Relaxed crystal structures

PtBrCl (P-1), relaxed in r2SCAN+rVV10:
{"group": "P-1", "cell": {"a": 6.778, "b": 3.765, "c": 6.347, "alpha": 105.39, "beta": 105.18, "gamma": 84.42}, "sites": [["Pt", "1a", 0, 0, 0], ["Pt", "1d", 0.5, 0, 0], ["Cl", "2i", 0.3129, -0.0099, 0.2541], ["Br", "2i", 0.1942, 0.7452, 0.7164]]}

PtIBr (P-1), relaxed in r2SCAN+rVV10:
{"group": "P-1", "cell": {"a": 7.093, "b": 4.123, "c": 6.674, "alpha": 102.28, "beta": 104.56, "gamma": 85}, "sites": [["Pt", "1a", 0, 0, 0], ["Pt", "1d", 0.5, 0, 0], ["Br", "2i", 0.3114, 1.0034, 0.2605], ["I", "2i", 0.2006, 0.7095, 0.73]]}

PtIBr (P-1), relaxed in r2SCAN+rVV10:
{"group": "P-1", "cell": {"a": 6.14, "b": 4.181, "c": 7.046, "alpha": 93.24, "beta": 106.14, "gamma": 88.32}, "sites": [["Pt", "1a", 0, 0, 0], ["Pt", "1g", 0, 0.5, 0.5], ["Br", "2i", 0.2418, 0.246, 0.3088], ["I", "2i", 0.2626, 0.2426, 0.8125]]}

Na2PtSe2 (C2/m), relaxed in r2SCAN+rVV10:
{"group": "C2/m", "cell": {"a": 10.52, "b": 3.719, "c": 5.984, "beta": 105.29}, "sites": [["Na", "4i", 0.3434, 0, 0.2554], ["Pt", "2a", 0, 0, 0], ["Se", "4i", 0.6211, 0, 0.2384]]}

Li2PtSe2 (C2/m), relaxed in r2SCAN+rVV10:
{"group": "C2/m", "cell": {"a": 9.283, "b": 3.713, "c": 5.53, "beta": 105.1}, "sites": [["Li", "4i", 0.3432, 0, 0.2392], ["Pt", "2a", 0, 0, 0], ["Se", "4i", 0.6331, 0, 0.2625]]}

PdPt2Cl6 (C2/m), relaxed in r2SCAN+rVV10:
{"group": "C2/m", "cell": {"a": 6.819, "b": 10.171, "c": 6.431, "beta": 111.19}, "sites": [["Pd", "2a", 0, 0, 0], ["Pt", "4g", 0, 0.3327, 0], ["Cl", "8j", 0.0858, 0.1666, 0.2634], ["Cl", "4i", 0.5846, 0, 0.2606]]}

Na2PtSe2 (Immm), relaxed in r2SCAN+rVV10:
{"group": "Immm", "cell": {"a": 3.656, "b": 6.966, "c": 8.637}, "sites": [["Na", "4j", 0.5, 0, 0.2925], ["Pt", "2a", 0, 0, 0], ["Se", "4h", 0, 0.2606, 0.5]]}

PtICl (P-1), relaxed in r2SCAN+rVV10:
{"group": "P-1", "cell": {"a": 6.017, "b": 4.193, "c": 6.823, "alpha": 94.36, "beta": 103.03, "gamma": 88.97}, "sites": [["Pt", "1a", 0, 0, 0], ["Pt", "1g", 0, 0.5, 0.5], ["Cl", "2i", 0.2166, 0.2645, 0.2884], ["I", "2i", 0.2711, 0.2329, 0.7969]]}

HgPtSe2 (C2/m), relaxed in r2SCAN+rVV10:
{"group": "C2/m", "cell": {"a": 8.504, "b": 3.656, "c": 6.375, "beta": 106.75}, "sites": [["Hg", "2d", 0, 0.5, 0.5], ["Pt", "2a", 0, 0, 0], ["Se", "4i", 0.6575, 0, 0.2198]]}
